Relaxed structures: monolayer SnSe2 on Ir(111)

The learned potential PET-MAD placed the sheet on the contact. DFT then relaxed the sheet and the contact's outer planes.

The sheet on a slab of the contact (Ir52Se14Sn7), relaxed in r2SCAN+rVV10:
73
Lattice="-1.9081 9.9147 0 -7.6324 -6.6098 0 0 0 26.7235" pbc="T T F"
Ir -6.018 -4.322 7.009
Ir -4.403 -2.034 7.009
Ir -7.192 -1.78 7.009
Ir 0 0 7.009
Ir -2.789 0.254 7.009
Ir -5.577 0.508 7.009
Ir -8.366 0.763 7.009
Ir -1.174 2.542 7.009
Ir -3.963 2.796 7.009
Ir -6.752 3.051 7.009
Ir -2.348 5.084 7.009
Ir -5.137 5.339 7.009
Ir -3.523 7.627 7.009
Ir -4.55 -3.644 9.127
Ir -7.339 -3.39 9.127
Ir -2.936 -1.356 9.127
Ir -5.724 -1.102 9.127
Ir -8.513 -0.847 9.127
Ir -1.321 0.932 9.127
Ir -4.11 1.186 9.127
Ir -6.899 1.441 9.127
Ir -2.495 3.474 9.127
Ir -5.284 3.729 9.127
Ir -8.073 3.983 9.127
Ir -3.669 6.017 9.127
Ir -2.055 8.305 9.127
Ir -7.486 -5 11.284
Ir -5.871 -2.712 11.284
Ir -1.468 -0.678 11.284
Ir -4.256 -0.424 11.284
Ir -7.045 -0.169 11.284
Ir -2.642 1.864 11.284
Ir -5.431 2.119 11.284
Ir -8.22 2.373 11.284
Ir -1.027 4.152 11.284
Ir -3.816 4.407 11.284
Ir -6.605 4.661 11.284
Ir -2.202 6.695 11.284
Ir -4.99 6.949 11.284
Ir -4.369 -1.984 13.399
Ir -0.061 0.005 13.399
Ir -5.516 0.51 13.407
Ir -1.204 2.488 13.407
Ir -3.937 2.742 13.399
Ir -3.554 7.68 13.407
Ir -2.789 0.254 13.467
Ir -6.046 -4.275 13.573
Ir -7.167 -1.785 13.572
Ir -8.373 0.787 13.572
Ir -6.778 3.004 13.573
Ir -2.366 5.066 13.572
Ir -5.083 5.34 13.573
Se -4.509 -3.375 15.302
Se -6.785 -0.051 15.317
Se -5.072 3.559 15.302
Se -8.326 3.884 15.302
Se -1.055 3.868 15.316
Se -2.434 6.861 15.316
Se -2.788 0.254 15.924
Sn -4.77 -0.914 17.704
Sn -2.81 2.555 17.704
Sn -2.693 9.037 17.705
Sn -6.638 -3.91 17.945
Sn -6.798 2.308 17.945
Sn -4.47 5.671 17.945
Sn -8.512 -0.846 18.431
Se -2.773 -1.891 19.22
Se -4.654 1.314 19.22
Se -0.938 1.341 19.22
Se -6.605 4.662 19.246
Se -6.506 -1.956 19.764
Se -8.556 1.446 19.765
Se -2.844 4.579 19.763

The sheet on a slab of the contact (Ir65Se14Sn7), relaxed in r2SCAN+rVV10:
86
Lattice="-1.9081 9.9147 0 -7.6324 -6.6098 0 0 0 28.9239" pbc="T T F"
Ir -7.486 -5 7.02
Ir -5.871 -2.712 7.02
Ir -1.468 -0.678 7.02
Ir -4.256 -0.424 7.02
Ir -7.045 -0.169 7.02
Ir -2.642 1.864 7.02
Ir -5.431 2.119 7.02
Ir -8.22 2.373 7.02
Ir -1.027 4.152 7.02
Ir -3.816 4.407 7.02
Ir -6.605 4.661 7.02
Ir -2.202 6.695 7.02
Ir -4.99 6.949 7.02
Ir -6.018 -4.322 9.137
Ir -4.403 -2.034 9.137
Ir -7.192 -1.78 9.137
Ir 0 0 9.137
Ir -2.789 0.254 9.137
Ir -5.577 0.508 9.137
Ir -8.366 0.763 9.137
Ir -1.174 2.542 9.137
Ir -3.963 2.796 9.137
Ir -6.752 3.051 9.137
Ir -2.348 5.084 9.137
Ir -5.137 5.339 9.137
Ir -3.523 7.627 9.137
Ir -4.55 -3.644 11.305
Ir -7.339 -3.39 11.305
Ir -2.936 -1.356 11.305
Ir -5.724 -1.102 11.305
Ir -8.513 -0.847 11.305
Ir -1.321 0.932 11.305
Ir -4.11 1.186 11.305
Ir -6.899 1.441 11.305
Ir -2.495 3.474 11.305
Ir -5.284 3.729 11.305
Ir -8.073 3.983 11.305
Ir -3.669 6.017 11.305
Ir -2.055 8.305 11.305
Ir -7.486 -5 13.486
Ir -5.871 -2.712 13.486
Ir -1.468 -0.678 13.486
Ir -4.256 -0.424 13.486
Ir -7.045 -0.169 13.486
Ir -2.642 1.864 13.486
Ir -5.431 2.119 13.486
Ir -8.22 2.373 13.486
Ir -1.027 4.152 13.486
Ir -3.816 4.407 13.486
Ir -6.605 4.661 13.486
Ir -2.202 6.695 13.486
Ir -4.99 6.949 13.486
Ir -4.369 -1.983 15.59
Ir -0.061 0.004 15.59
Ir -5.511 0.512 15.6
Ir -1.204 2.483 15.6
Ir -3.936 2.741 15.59
Ir -3.559 7.682 15.6
Ir -2.789 0.254 15.662
Ir -6.051 -4.283 15.761
Ir -7.166 -1.778 15.755
Ir -8.38 0.785 15.755
Ir -6.769 3.002 15.761
Ir -2.36 5.062 15.755
Ir -5.087 5.348 15.761
Se -4.513 -3.376 17.495
Se -6.785 -0.048 17.509
Se -5.07 3.563 17.495
Se -8.323 3.881 17.494
Se -1.053 3.866 17.509
Se -2.437 6.859 17.509
Se -2.788 0.255 18.123
Sn -4.771 -0.911 19.892
Sn -2.807 2.556 19.892
Sn -2.694 9.035 19.893
Sn -6.638 -3.912 20.141
Sn -6.795 2.31 20.142
Sn -4.473 5.673 20.141
Sn -8.512 -0.845 20.628
Se -2.775 -1.887 21.411
Se -4.65 1.315 21.411
Se -0.94 1.337 21.411
Se -6.605 4.662 21.444
Se -6.507 -1.958 21.957
Se -8.553 1.447 21.959
Se -2.846 4.582 21.956
